Relaxed point defects in AsInO4 (Pbcn)

Each is one defect in a periodic cell, named by the atoms that it adds and removes. Nearby atoms may have rearranged, and its site needn't be the most stable one. Unless it was free, the lattice is the bulk crystal's, which may come from another functional.

One O vacancy (As16In16O63, charge +2), loosely relaxed in r2SCAN:
95
Lattice="0 0 -9.5103 9.4929 0 -4.7551 0 -11.7226 0" pbc="T T T"
O 8.692 -9.603 -13.665
As 9.34 -11.13 -13.189
In 9.433 -7.651 -13.12
O 5.894 -9.649 -12.397
O 6.047 -3.799 -12.391
O 6.124 -6.387 -12.205
O 5.804 -0.53 -12.169
O 8.526 -11.129 -11.597
O 8.149 -5.326 -11.611
O 8.189 -7.937 -11.405
O 8.52 -2.024 -11.44
In 7.107 -9.726 -10.654
As 2.373 -6.693 -10.672
As 7.139 -6.664 -10.712
In 4.729 -3.899 -10.688
As 4.748 -0.822 -10.68
O 6.084 -7.926 -10.041
O 1.019 -2.09 -10.017
O 5.807 -2.081 -10.032
O 1.349 -7.974 -9.935
O 0.997 -11.231 -9.825
O 5.748 -11.185 -9.798
O 1.345 -5.351 -9.798
O 6.115 -5.327 -9.839
O 3.393 -6.379 -9.191
O 8.145 -6.384 -9.218
O 3.727 -0.542 -9.186
O 8.498 -0.501 -9.218
O 3.615 -9.664 -8.953
O 8.435 -9.627 -8.983
O 3.419 -3.783 -8.991
O 8.16 -3.766 -9.032
In 4.73 -7.84 -8.355
As 4.719 -10.903 -8.311
In 9.484 -7.817 -8.332
As 2.379 -5.042 -8.311
As 7.115 -5.029 -8.345
In 2.386 -1.987 -8.326
In 7.095 -1.972 -8.338
O 5.763 -9.629 -7.66
O 6.063 -3.781 -7.661
O 1.331 -3.777 -7.634
O 6.095 -6.406 -7.468
O 1.056 -0.385 -7.474
O 1.358 -6.394 -7.435
O 5.747 -0.514 -7.429
O 3.716 -11.176 -6.792
O 8.497 -11.191 -6.826
O 3.381 -5.354 -6.811
O 8.113 -5.334 -6.848
O 8.467 -2.106 -6.701
O 3.395 -7.985 -6.638
O 8.174 -7.943 -6.598
O 3.685 -2.063 -6.606
In 7.109 -9.725 -5.989
As 7.084 -6.67 -5.972
In 4.738 -3.885 -5.968
In 9.482 -3.922 -5.956
As 2.366 -6.703 -5.945
In 0.013 -3.882 -5.939
As 0.034 -0.791 -5.927
As 4.752 -0.818 -5.93
In 2.544 -9.747 -5.725
O 1.297 -8.016 -5.336
O 5.79 -2.079 -5.264
O 1.094 -2.039 -5.296
O 6.088 -7.954 -5.248
O 5.79 -11.165 -5.057
O 1.021 -11.125 -5.101
O 1.339 -5.383 -5.051
O 6.069 -5.338 -5.076
O 8.109 -6.341 -4.492
O 8.387 -0.592 -4.526
O 3.353 -6.462 -4.43
O 3.762 -0.498 -4.424
O 3.415 -3.824 -4.26
O 8.134 -3.769 -4.267
O 3.766 -9.62 -4.105
As 0.006 -10.873 -3.576
As 2.367 -5.073 -3.56
As 7.097 -5.033 -3.585
In 2.422 -2.007 -3.584
As 4.829 -10.911 -3.52
In 4.79 -7.817 -3.505
In 7.058 -2.032 -3.535
O 1.064 -9.629 -2.901
O 1.326 -3.797 -2.897
O 1.344 -6.422 -2.656
O 1.047 -0.519 -2.729
O 3.378 -5.352 -2.063
O 3.779 -11.188 -2.043
O 3.71 -2.077 -1.867
O 3.424 -7.95 -1.829
As 0.018 -0.873 -1.289
In 2.386 -9.76 -1.214

One O vacancy (As16In16O63, charge +1, atomic moments summing to 0.7 μB), loosely relaxed in r2SCAN:
95
Lattice="0 0 -9.5103 9.4929 0 -4.7551 0 -11.7226 0" pbc="T T T"
O 8.526 -9.564 -13.761
As 9.485 -10.936 -13.118
In 9.415 -7.714 -13.148
In 7.132 -1.972 -13.078
O 5.858 -9.646 -12.387
O 6.068 -3.767 -12.395
O 6.115 -6.379 -12.204
O 5.797 -0.537 -12.175
O 8.499 -11.171 -11.569
O 8.144 -5.325 -11.603
O 8.185 -7.936 -11.402
O 8.482 -2.066 -11.403
In 7.127 -9.748 -10.674
As 2.373 -6.694 -10.685
As 7.134 -6.667 -10.711
In 4.739 -3.891 -10.699
As 4.755 -0.826 -10.681
O 1.35 -7.976 -9.963
O 6.088 -7.934 -10.037
O 1.043 -2.089 -10.02
O 5.8 -2.083 -10.011
O 1.056 -11.208 -9.863
O 5.75 -11.183 -9.803
O 1.347 -5.353 -9.813
O 6.111 -5.324 -9.837
O 3.392 -6.392 -9.198
O 8.139 -6.383 -9.215
O 3.734 -0.545 -9.186
O 8.496 -0.518 -9.209
O 3.631 -9.662 -8.964
O 8.435 -9.636 -8.985
O 3.417 -3.794 -8.994
O 8.163 -3.769 -9.01
As 4.723 -10.907 -8.314
In 4.737 -7.848 -8.348
In 9.478 -7.832 -8.337
As 2.373 -5.056 -8.319
As 7.111 -5.027 -8.339
In 2.377 -1.991 -8.318
In 7.119 -1.964 -8.319
O 6.062 -3.773 -7.657
O 5.769 -9.635 -7.648
O 1.329 -3.8 -7.634
O 1.349 -6.42 -7.452
O 6.085 -6.389 -7.465
O 1.067 -0.515 -7.425
O 5.753 -0.517 -7.428
O 3.72 -11.184 -6.799
O 8.5 -11.176 -6.824
O 3.376 -5.365 -6.817
O 8.11 -5.318 -6.84
O 3.387 -7.993 -6.643
O 8.16 -7.92 -6.622
O 3.699 -2.074 -6.606
O 8.453 -2.067 -6.632
In 7.121 -9.727 -5.971
As 2.356 -6.712 -5.955
As 7.086 -6.66 -5.97
In 4.736 -3.883 -5.963
In 9.488 -3.891 -5.957
In 0.006 -3.884 -5.933
As 0.022 -0.814 -5.947
As 4.756 -0.822 -5.928
In 2.499 -9.768 -5.766
O 1.291 -8.014 -5.335
O 6.068 -7.933 -5.267
O 1.059 -2.072 -5.255
O 5.8 -2.078 -5.256
O 5.783 -11.178 -5.056
O 1.02 -11.15 -5.092
O 1.336 -5.385 -5.06
O 6.073 -5.322 -5.071
O 8.106 -6.341 -4.485
O 8.495 -0.498 -4.456
O 3.352 -6.461 -4.442
O 3.754 -0.514 -4.428
O 3.41 -3.822 -4.261
O 8.152 -3.765 -4.264
O 3.753 -9.631 -4.143
As 0.005 -10.893 -3.574
As 2.365 -5.075 -3.568
As 7.102 -5.016 -3.579
In 2.398 -2.001 -3.572
As 4.812 -10.916 -3.529
In 4.786 -7.826 -3.526
O 1.065 -9.63 -2.918
O 1.324 -3.806 -2.897
O 1.349 -6.427 -2.671
O 1.034 -0.528 -2.718
O 3.771 -11.199 -2.053
O 3.38 -5.351 -2.071
O 3.713 -2.082 -1.868
O 3.429 -7.949 -1.845
In 2.395 -9.762 -1.235
As 0.029 -0.823 -1.22

One As vacancy (As15In16O64, charge -5), loosely relaxed in r2SCAN:
95
Lattice="0 0 -9.5103 9.4929 0 -4.7551 0 -11.7226 0" pbc="T T T"
O 7.991 -9.352 -13.428
As 7.117 -5.038 -13.066
In 7.191 -1.889 -13.05
O 6.064 -3.777 -12.395
O 6.121 -6.42 -12.192
O 5.683 -0.545 -12.223
O 8.449 -11.373 -11.574
O 8.11 -5.286 -11.544
O 8.521 -2.151 -11.424
O 3.681 -2.09 -11.352
O 8.305 -7.838 -11.258
In 7.328 -9.778 -11.091
As 7.138 -6.679 -10.676
In 4.747 -3.872 -10.701
As 4.747 -0.793 -10.7
In 2.164 -9.778 -10.305
O 6.121 -7.966 -10.051
O 0.973 -2.155 -9.978
O 5.814 -2.09 -10.049
O 1.385 -5.285 -9.857
O 1.051 -11.381 -9.827
O 5.859 -11.223 -9.849
O 6.087 -5.337 -9.8
O 3.375 -6.42 -9.209
O 3.811 -0.545 -9.176
O 8.519 -0.534 -9.191
O 3.92 -9.652 -9.072
O 8.48 -9.63 -9.092
O 8.125 -6.38 -9.149
O 3.431 -3.777 -9.006
O 8.161 -3.81 -9.012
In 2.302 -1.888 -8.352
In 7.201 -1.95 -8.366
As 4.914 -10.913 -8.326
In 0.001 -8.027 -8.323
In 4.819 -7.871 -8.32
As 2.378 -5.038 -8.335
As 7.116 -5.042 -8.3
O 1.505 -9.35 -7.976
O 1.346 -3.787 -7.651
O 5.898 -9.661 -7.563
O 6.083 -3.767 -7.642
O 1.373 -6.378 -7.468
O 6.095 -6.372 -7.428
O 5.843 -0.562 -7.414
O 1.305 -0.565 -7.199
O 3.829 -11.192 -6.865
O 8.451 -11.145 -6.862
O 3.408 -5.305 -6.836
O 8.119 -5.328 -6.799
O 3.747 -2.092 -6.682
O 8.517 -2.117 -6.732
O 3.517 -7.901 -6.608
O 8.124 -7.941 -6.613
In 2.276 -9.829 -6.17
As 2.397 -6.706 -5.991
In 9.455 -3.863 -5.951
As 0.039 -0.756 -6.046
As 7.097 -6.705 -5.9
In 0.039 -3.861 -5.94
In 4.747 -3.86 -5.946
As 4.747 -0.827 -5.945
As 9.456 -0.76 -5.845
In 7.217 -9.83 -5.721
O 1.37 -7.941 -5.277
O 5.978 -7.9 -5.281
O 0.978 -2.116 -5.161
O 5.747 -2.092 -5.208
O 1.375 -5.328 -5.093
O 6.086 -5.305 -5.054
O 5.666 -11.193 -5.025
O 1.044 -11.144 -5.027
O 8.191 -0.568 -4.691
O 3.398 -6.371 -4.462
O 3.651 -0.562 -4.476
O 8.122 -6.379 -4.423
O 3.597 -9.661 -4.328
O 3.411 -3.766 -4.249
O 8.149 -3.788 -4.24
As 0 -10.899 -3.567
As 4.58 -10.912 -3.564
In 0.001 -7.901 -3.567
In 4.674 -7.871 -3.57
As 2.377 -5.042 -3.591
In 2.293 -1.949 -3.525
O 1.333 -3.809 -2.88
O 5.575 -9.651 -2.819
O 1.013 -9.631 -2.796
O 1.369 -6.379 -2.742
O 0.974 -0.535 -2.7
O 3.408 -5.336 -2.091
O 3.636 -11.223 -2.041
O 3.374 -7.966 -1.839
As 2.357 -6.678 -1.214
O 1.189 -7.836 -0.633

One As vacancy (As15In16O64, charge -4, atomic moments summing to 0.8 μB), loosely relaxed in r2SCAN:
95
Lattice="0 0 -9.5103 9.4929 0 -4.7551 0 -11.7226 0" pbc="T T T"
O 8.151 -9.403 -13.562
As 7.113 -5.031 -13.065
In 7.195 -1.893 -13.074
O 6.067 -3.772 -12.395
O 6.107 -6.409 -12.194
O 5.711 -0.537 -12.216
O 8.424 -11.336 -11.561
O 8.113 -5.312 -11.552
O 8.499 -2.14 -11.428
O 8.223 -7.89 -11.315
In 7.28 -9.812 -10.898
As 7.116 -6.688 -10.683
In 4.747 -3.859 -10.701
As 4.747 -0.796 -10.701
In 2.21 -9.811 -10.495
O 1.266 -7.888 -10.088
O 6.094 -7.97 -10.04
O 0.995 -2.143 -9.974
O 5.807 -2.074 -10.03
O 1.073 -11.343 -9.839
O 5.8 -11.187 -9.836
O 1.381 -5.311 -9.848
O 6.084 -5.341 -9.806
O 3.386 -6.409 -9.207
O 8.119 -6.397 -9.17
O 3.785 -0.537 -9.185
O 8.503 -0.532 -9.191
O 3.795 -9.647 -9.025
O 8.466 -9.629 -9.043
O 3.428 -3.771 -9.007
O 8.155 -3.815 -9.014
As 4.835 -10.908 -8.319
In 0.002 -7.906 -8.32
In 4.788 -7.867 -8.329
As 2.382 -5.029 -8.335
As 7.115 -5.049 -8.307
In 7.201 -1.951 -8.343
In 2.298 -1.891 -8.329
O 1.339 -9.405 -7.844
O 5.85 -9.651 -7.593
O 1.343 -3.793 -7.645
O 6.08 -3.777 -7.645
O 1.374 -6.38 -7.461
O 6.093 -6.391 -7.431
O 5.81 -0.549 -7.429
O 1.26 -0.552 -7.226
O 8.464 -11.148 -6.861
O 3.793 -11.189 -6.841
O 3.405 -5.322 -6.833
O 8.124 -5.331 -6.807
O 3.736 -2.092 -6.663
O 8.531 -2.106 -6.718
O 3.466 -7.926 -6.624
O 8.145 -7.935 -6.622
In 2.295 -9.818 -6.068
As 0.01 -0.747 -6.064
As 2.387 -6.699 -5.971
In 9.467 -3.858 -5.953
As 7.109 -6.699 -5.919
In 0.027 -3.856 -5.938
In 4.748 -3.869 -5.946
As 4.747 -0.827 -5.946
In 7.195 -9.818 -5.828
As 9.483 -0.751 -5.826
O 1.35 -7.933 -5.267
O 6.033 -7.928 -5.262
O 0.961 -2.104 -5.172
O 5.759 -2.092 -5.229
O 5.702 -11.189 -5.05
O 1.373 -5.329 -5.084
O 6.091 -5.324 -5.058
O 1.03 -11.148 -5.027
O 8.235 -0.552 -4.663
O 3.403 -6.388 -4.459
O 3.685 -0.549 -4.463
O 8.122 -6.382 -4.428
O 3.645 -9.652 -4.3
O 3.416 -3.775 -4.246
O 8.152 -3.795 -4.246
As 0.001 -10.924 -3.566
As 4.659 -10.908 -3.572
In 0.002 -7.88 -3.566
In 4.704 -7.867 -3.562
As 2.381 -5.046 -3.584
In 2.294 -1.949 -3.549
O 5.702 -9.647 -2.868
O 1.341 -3.813 -2.878
O 1.027 -9.63 -2.843
O 1.377 -6.394 -2.722
O 0.988 -0.534 -2.699
O 3.695 -11.185 -2.055
O 3.41 -5.34 -2.085
O 3.687 -2.073 -1.861
O 3.4 -7.97 -1.85
As 2.378 -6.688 -1.207

One In vacancy (As16In15O64, charge -3), loosely relaxed in r2SCAN:
95
Lattice="0 0 -9.5103 9.4929 0 -4.7551 0 -11.7226 0" pbc="T T T"
In 7.123 -1.987 -13.075
O 6.077 -3.788 -12.401
O 6.081 -6.387 -12.181
O 5.75 -0.529 -12.204
O 8.498 -11.209 -11.562
O 8.099 -5.313 -11.559
O 8.428 -2.094 -11.362
O 8.157 -7.945 -11.304
In 7.157 -9.701 -10.763
As 7.131 -6.719 -10.7
In 4.749 -3.907 -10.703
In 9.486 -3.91 -10.736
As 4.748 -0.806 -10.702
In 2.339 -9.7 -10.643
O 1.337 -7.945 -10.107
O 6.032 -7.935 -9.972
O 1.069 -2.094 -10.043
O 5.79 -2.076 -10.024
O 1 -11.209 -9.843
O 5.785 -11.183 -9.83
O 1.396 -5.314 -9.847
O 6.102 -5.329 -9.802
O 3.413 -6.389 -9.225
O 8.131 -6.378 -9.175
O 8.488 -0.553 -9.206
O 3.746 -0.53 -9.201
O 8.45 -9.667 -9
O 3.746 -9.644 -9.001
O 3.419 -3.789 -9.006
O 8.168 -3.782 -9.016
As 4.782 -10.899 -8.319
As 0.002 -10.81 -8.326
In 4.751 -7.817 -8.292
As 2.362 -5.081 -8.313
As 7.125 -5.049 -8.318
In 2.374 -1.987 -8.329
In 7.141 -1.986 -8.333
O 1.152 -9.727 -7.694
O 1.333 -3.768 -7.658
O 5.812 -9.652 -7.605
O 6.086 -3.765 -7.645
O 1.388 -6.36 -7.456
O 6.118 -6.369 -7.416
O 1.012 -0.598 -7.447
O 5.778 -0.546 -7.447
O 3.749 -11.197 -6.829
O 8.469 -11.216 -6.833
O 3.437 -5.301 -6.833
O 8.144 -5.303 -6.824
O 8.141 -7.928 -6.657
O 3.436 -7.934 -6.612
O 3.71 -2.074 -6.631
O 8.462 -2.104 -6.635
In 2.328 -9.727 -5.998
As 2.344 -6.664 -5.997
As 0.012 -0.83 -5.968
In 7.167 -9.728 -5.897
As 7.152 -6.664 -5.899
In 4.748 -3.884 -5.948
As 4.747 -0.809 -5.947
As 9.484 -0.831 -5.926
O 6.059 -7.934 -5.284
O 1.034 -2.104 -5.259
O 5.786 -2.073 -5.262
O 1.354 -7.927 -5.238
O 1.027 -11.216 -5.061
O 5.746 -11.197 -5.065
O 1.354 -5.302 -5.072
O 6.06 -5.302 -5.063
O 3.377 -6.368 -4.48
O 8.106 -6.36 -4.439
O 8.485 -0.599 -4.448
O 3.717 -0.545 -4.446
O 3.683 -9.652 -4.29
O 8.345 -9.727 -4.202
O 3.411 -3.764 -4.25
O 8.164 -3.768 -4.238
As 0.001 -10.924 -3.57
As 4.713 -10.898 -3.576
In 0.002 -7.847 -3.569
In 4.744 -7.817 -3.603
As 7.134 -5.081 -3.582
As 2.372 -5.047 -3.577
In 2.355 -1.986 -3.56
O 1.046 -9.668 -2.895
O 5.749 -9.643 -2.895
O 1.328 -3.781 -2.879
O 1.365 -6.377 -2.722
O 1.006 -0.553 -2.688
O 3.711 -11.183 -2.064
O 3.394 -5.328 -2.092
O 3.465 -7.934 -1.922
O 3.707 -2.075 -1.87
As 2.365 -6.718 -1.196
In 0.01 -3.91 -1.16

One In vacancy (As16In15O64, charge -2, atomic moments summing to 0.9 μB), loosely relaxed in r2SCAN:
95
Lattice="0 0 -9.5103 9.4929 0 -4.7551 0 -11.7226 0" pbc="T T T"
O 8.346 -9.739 -13.672
In 7.108 -2 -13.068
O 6.073 -3.795 -12.401
O 6.09 -6.402 -12.187
O 5.754 -0.527 -12.203
O 8.505 -11.208 -11.557
O 8.099 -5.313 -11.557
O 8.439 -2.086 -11.371
O 8.158 -7.947 -11.341
In 2.352 -9.708 -10.659
In 7.143 -9.714 -10.748
As 7.125 -6.701 -10.702
In 4.749 -3.907 -10.704
In 9.485 -3.911 -10.733
As 4.747 -0.811 -10.702
O 1.337 -7.946 -10.079
O 6.049 -7.943 -9.986
O 1.054 -2.084 -10.032
O 5.792 -2.075 -10.024
O 0.99 -11.205 -9.845
O 5.777 -11.186 -9.828
O 1.398 -5.312 -9.85
O 6.097 -5.335 -9.804
O 3.406 -6.4 -9.219
O 8.135 -6.39 -9.189
O 3.741 -0.527 -9.202
O 8.489 -0.545 -9.199
O 8.452 -9.658 -9.007
O 3.729 -9.642 -9
O 3.424 -3.794 -9.006
O 8.164 -3.783 -9.015
As 0.004 -10.882 -8.321
As 4.77 -10.895 -8.32
In 4.754 -7.818 -8.294
As 2.357 -5.076 -8.314
As 7.124 -5.052 -8.319
In 2.388 -2.001 -8.336
In 7.133 -1.988 -8.332
O 1.143 -9.733 -7.723
O 1.331 -3.764 -7.654
O 5.808 -9.65 -7.618
O 6.085 -3.771 -7.646
O 1.388 -6.357 -7.452
O 6.121 -6.377 -7.422
O 1.022 -0.574 -7.446
O 5.769 -0.537 -7.449
O 3.741 -11.19 -6.825
O 8.465 -11.202 -6.826
O 3.426 -5.308 -6.832
O 8.149 -5.308 -6.83
O 8.153 -7.936 -6.653
O 3.434 -7.937 -6.61
O 3.708 -2.072 -6.63
O 8.451 -2.095 -6.629
In 2.342 -9.712 -5.978
As 2.341 -6.668 -5.99
As 0.01 -0.832 -5.951
In 7.151 -9.712 -5.917
As 7.154 -6.668 -5.906
In 4.748 -3.889 -5.948
As 4.748 -0.811 -5.947
As 9.484 -0.829 -5.942
O 6.062 -7.937 -5.283
O 1.043 -2.097 -5.263
O 5.788 -2.072 -5.264
O 1.341 -7.934 -5.242
O 1.03 -11.206 -5.067
O 5.755 -11.189 -5.068
O 1.35 -5.305 -5.067
O 6.071 -5.308 -5.065
O 3.376 -6.375 -4.475
O 8.108 -6.357 -4.444
O 8.471 -0.57 -4.447
O 3.726 -0.538 -4.445
O 3.687 -9.65 -4.278
O 3.412 -3.768 -4.25
O 8.165 -3.763 -4.242
As 0.001 -10.913 -3.57
As 4.724 -10.895 -3.574
In 0.005 -7.838 -3.566
In 4.74 -7.818 -3.602
As 7.14 -5.075 -3.582
As 2.374 -5.05 -3.577
In 2.363 -1.987 -3.562
O 1.046 -9.66 -2.891
O 5.766 -9.642 -2.895
O 1.333 -3.781 -2.879
O 1.364 -6.384 -2.711
O 1.005 -0.545 -2.694
O 3.718 -11.186 -2.066
O 3.4 -5.334 -2.092
O 3.454 -7.939 -1.91
O 3.704 -2.075 -1.87
As 2.37 -6.702 -1.195
In 0.012 -3.91 -1.164

One interstitial O atom (As16In16O65, charge -2), loosely relaxed in r2SCAN:
97
Lattice="0 0 -9.5103 9.4929 0 -4.7551 0 -11.7226 0" pbc="T T T"
O 8.466 -9.648 -13.736
In 7.142 -1.964 -13.067
As 9.489 -10.901 -13.02
In 9.462 -7.812 -13.029
As 7.188 -5.001 -13.028
O 5.896 -9.75 -12.446
O 6.119 -3.712 -12.366
O 6.16 -6.243 -12.235
O 5.747 -0.581 -12.185
O 8.208 -5.283 -11.611
O 8.491 -11.197 -11.528
O 8.088 -7.943 -11.406
O 8.471 -2.085 -11.372
O 5.449 -7.844 -10.717
In 4.76 -3.922 -10.73
In 9.475 -3.942 -10.661
As 4.728 -0.838 -10.691
In 7.057 -9.7 -10.602
As 6.971 -6.818 -10.579
O 1.254 -7.952 -9.963
O 1.042 -2.08 -9.986
O 5.761 -2.09 -9.997
O 1.014 -11.203 -9.776
O 5.759 -11.216 -9.785
O 6.086 -5.372 -9.76
O 1.342 -5.334 -9.807
O 8.353 -6.046 -9.271
O 3.356 -6.448 -9.222
O 8.553 -0.606 -9.164
O 3.706 -0.546 -9.192
O 8.556 -9.793 -9.058
O 7.043 -7.969 -9.133
O 3.706 -9.652 -9.007
O 3.434 -3.818 -9.023
O 8.145 -3.641 -8.979
In 4.902 -7.841 -8.46
In 9.274 -7.829 -8.42
As 4.711 -10.921 -8.3
As 2.394 -5.083 -8.322
As 7.192 -4.992 -8.313
In 2.377 -2.02 -8.301
In 7.102 -1.937 -8.301
O 5.751 -9.696 -7.579
O 1.043 -9.643 -7.596
O 1.365 -3.81 -7.629
O 6.086 -3.759 -7.636
O 1.388 -6.406 -7.423
O 6.106 -6.321 -7.38
O 5.729 -0.558 -7.436
O 1.028 -0.55 -7.436
O 3.698 -11.228 -6.809
O 8.497 -11.201 -6.802
O 3.431 -5.357 -6.835
O 8.155 -5.286 -6.793
O 3.453 -7.963 -6.656
O 8.167 -7.927 -6.567
O 3.702 -2.112 -6.606
O 8.454 -2.064 -6.596
In 2.397 -9.729 -5.898
In 7.111 -9.722 -5.898
As 2.432 -6.714 -5.936
As 7.111 -6.65 -5.903
In 4.774 -3.922 -5.934
As 0.031 -0.848 -5.931
As 4.742 -0.845 -5.929
As 9.492 -0.813 -5.909
O 1.327 -7.94 -5.256
O 1.081 -2.132 -5.284
O 5.794 -2.095 -5.257
O 6.086 -7.915 -5.182
O 5.767 -11.235 -5.075
O 1.441 -5.316 -5.09
O 1.112 -11.276 -5.035
O 6.156 -5.273 -5.042
O 8.175 -6.354 -4.453
O 3.42 -6.433 -4.421
O 3.738 -0.557 -4.429
O 8.475 -0.519 -4.417
O 8.188 -3.726 -4.263
O 3.755 -9.65 -4.223
O 3.464 -3.816 -4.205
As 4.772 -10.93 -3.561
As 2.379 -5.086 -3.562
In 2.384 -2.014 -3.579
As 0.077 -10.961 -3.542
In 4.818 -7.835 -3.355
O 1.041 -9.655 -2.876
O 1.343 -3.787 -2.893
O 1.268 -6.361 -2.694
O 1.061 -0.558 -2.635
O 3.366 -5.379 -2.056
O 3.752 -11.19 -2.05
O 3.139 -8.001 -2.007
O 3.679 -2.096 -1.855
In 2.323 -9.762 -1.169
As 2.271 -6.712 -1.199
In 0.017 -3.878 -1.187

One interstitial O atom (As16In16O65, charge -1, atomic moments summing to 0.9 μB), loosely relaxed in r2SCAN:
97
Lattice="0 0 -9.5103 9.4929 0 -4.7551 0 -11.7226 0" pbc="T T T"
In 7.136 -1.977 -13.066
As 9.491 -10.902 -13.043
In 9.476 -7.829 -13.037
As 7.152 -5.029 -13.039
O 5.871 -9.71 -12.443
O 6.104 -3.747 -12.365
O 6.122 -6.309 -12.219
O 5.76 -0.562 -12.183
O 8.15 -5.329 -11.57
O 8.491 -11.197 -11.544
O 8.085 -7.954 -11.397
O 8.463 -2.086 -11.372
In 2.353 -9.754 -10.681
In 4.757 -3.907 -10.707
In 9.477 -3.927 -10.672
As 4.739 -0.832 -10.69
In 7.089 -9.737 -10.642
O 5.473 -7.874 -10.584
As 7.042 -6.745 -10.617
O 1.288 -7.948 -9.984
O 1.047 -2.08 -9.986
O 5.776 -2.086 -9.998
O 1.021 -11.198 -9.788
O 5.759 -11.203 -9.788
O 6.102 -5.371 -9.764
O 1.349 -5.337 -9.808
O 6.903 -7.982 -9.19
O 3.364 -6.428 -9.208
O 8.321 -6.15 -9.238
O 8.535 -0.577 -9.171
O 3.715 -0.541 -9.196
O 3.694 -9.654 -8.991
O 8.545 -9.732 -9.041
O 3.425 -3.807 -9.007
O 8.158 -3.688 -8.983
In 4.819 -7.837 -8.365
In 9.413 -7.837 -8.37
As 4.718 -10.92 -8.298
As 2.382 -5.069 -8.316
As 7.179 -5.004 -8.299
In 2.377 -2.002 -8.297
In 7.116 -1.949 -8.306
O 5.741 -9.686 -7.57
O 1.041 -9.643 -7.605
O 1.347 -3.804 -7.625
O 6.09 -3.761 -7.634
O 1.372 -6.402 -7.425
O 6.104 -6.324 -7.385
O 5.739 -0.557 -7.437
O 1.018 -0.542 -7.434
O 3.698 -11.234 -6.811
O 8.504 -11.196 -6.809
O 3.418 -5.349 -6.831
O 8.156 -5.296 -6.788
O 3.438 -7.952 -6.641
O 8.156 -7.929 -6.621
O 3.704 -2.11 -6.606
O 8.456 -2.068 -6.599
In 2.392 -9.743 -5.919
In 7.123 -9.739 -5.922
As 2.411 -6.694 -5.937
As 7.124 -6.657 -5.917
In 4.77 -3.912 -5.937
As 0.023 -0.843 -5.929
As 4.748 -0.844 -5.932
O 1.336 -7.941 -5.264
O 1.073 -2.118 -5.273
O 5.799 -2.096 -5.254
O 6.091 -7.926 -5.225
O 5.77 -11.229 -5.072
O 1.42 -5.317 -5.078
O 1.09 -11.254 -5.041
O 6.139 -5.297 -5.041
O 3.412 -6.418 -4.43
O 8.162 -6.381 -4.442
O 3.743 -0.553 -4.43
O 8.474 -0.523 -4.425
O 3.746 -9.653 -4.242
O 8.464 -9.644 -4.239
O 3.458 -3.806 -4.214
O 8.189 -3.765 -4.229
As 4.77 -10.927 -3.566
As 2.383 -5.065 -3.559
In 2.383 -2.004 -3.573
As 0.066 -10.937 -3.55
In 4.799 -7.847 -3.47
O 1.066 -9.649 -2.875
O 1.34 -3.787 -2.883
O 1.307 -6.371 -2.688
O 1.055 -0.544 -2.646
O 3.757 -11.185 -2.054
O 3.375 -5.358 -2.052
O 3.244 -7.975 -1.983
O 3.691 -2.09 -1.858
As 2.316 -6.699 -1.193
In 0.017 -3.874 -1.173
As 0.006 -0.815 -1.158

One interstitial As atom (As17In16O64, charge +5), loosely relaxed in r2SCAN:
97
Lattice="0 0 -9.5103 9.4929 0 -4.7551 0 -11.7226 0" pbc="T T T"
O 8.472 -9.68 -13.739
In 7.132 -1.974 -13.053
O 6.056 -3.774 -12.38
O 5.75 -9.53 -12.179
O 6.074 -6.418 -12.195
O 5.679 -0.432 -12.181
O 8.443 -11.315 -11.626
O 8.104 -5.33 -11.574
O 8.12 -7.914 -11.371
O 8.438 -2.13 -11.356
O 3.663 -1.998 -11.342
In 7.57 -9.767 -10.668
As 4.75 -9.314 -10.687
As 7.112 -6.609 -10.742
In 4.753 -3.894 -10.685
As 4.753 -0.838 -10.685
As 2.389 -6.603 -10.628
O 5.907 -8.142 -9.98
O 1.382 -7.91 -9.998
O 1.067 -2.13 -10.018
O 5.844 -1.998 -10.029
O 5.743 -10.842 -9.897
O 6.053 -5.415 -9.804
O 1.401 -5.326 -9.796
O 1.064 -11.314 -9.749
O 3.756 -9.53 -9.191
O 8.038 -6.496 -9.205
O 3.428 -6.415 -9.175
O 8.449 -0.537 -9.198
O 3.827 -0.433 -9.19
O 3.45 -3.772 -8.99
O 8.15 -3.841 -9.035
O 8.408 -9.66 -8.832
As 0.007 -10.978 -8.31
In 0.005 -7.847 -8.305
As 7.118 -5.061 -8.314
As 2.396 -5.015 -8.282
In 2.376 -1.974 -8.321
In 7.164 -2.033 -8.307
As 4.811 -10.909 -8.21
In 4.724 -7.7 -8.037
O 1.035 -9.681 -7.637
O 5.713 -9.572 -7.562
O 1.351 -3.774 -7.622
O 6.074 -3.799 -7.643
O 1.339 -6.384 -7.447
O 6.168 -6.386 -7.398
O 1.016 -0.574 -7.415
O 5.822 -0.478 -7.431
O 3.714 -11.167 -6.829
O 8.556 -11.2 -6.774
O 3.395 -5.369 -6.808
O 8.186 -5.354 -6.84
O 8.271 -7.947 -6.578
O 3.724 -2.059 -6.631
O 8.465 -2.12 -6.634
O 3.352 -7.965 -6.528
In 7.199 -9.761 -5.974
In 0.012 -3.913 -5.952
In 2.307 -9.761 -5.89
As 2.276 -6.672 -5.931
As 7.228 -6.673 -5.929
In 4.753 -3.896 -5.928
In 9.492 -3.912 -5.91
As 0.006 -0.895 -5.93
As 4.752 -0.831 -5.931
O 6.154 -7.967 -5.332
O 1.233 -7.947 -5.285
O 1.041 -2.12 -5.228
O 5.781 -2.058 -5.228
O 0.951 -11.201 -5.091
O 6.109 -5.37 -5.051
O 5.789 -11.166 -5.03
O 1.317 -5.353 -5.02
O 3.334 -6.386 -4.461
O 8.167 -6.386 -4.413
O 8.489 -0.573 -4.45
O 3.684 -0.477 -4.429
O 3.79 -9.572 -4.3
O 3.431 -3.799 -4.215
O 8.154 -3.777 -4.238
In 4.78 -7.701 -3.825
As 0.007 -10.972 -3.555
As 4.694 -10.907 -3.648
In 0.006 -7.809 -3.553
As 7.109 -5.018 -3.576
In 2.342 -2.033 -3.556
As 2.385 -5.062 -3.546
O 1.098 -9.66 -3.033
O 1.354 -3.84 -2.827
O 1.462 -6.494 -2.655
O 1.056 -0.538 -2.667
O 3.452 -5.414 -2.055
O 3.761 -10.84 -1.961
O 3.595 -8.143 -1.88
In 1.931 -9.762 -1.195
As 0.008 -0.894 -1.179
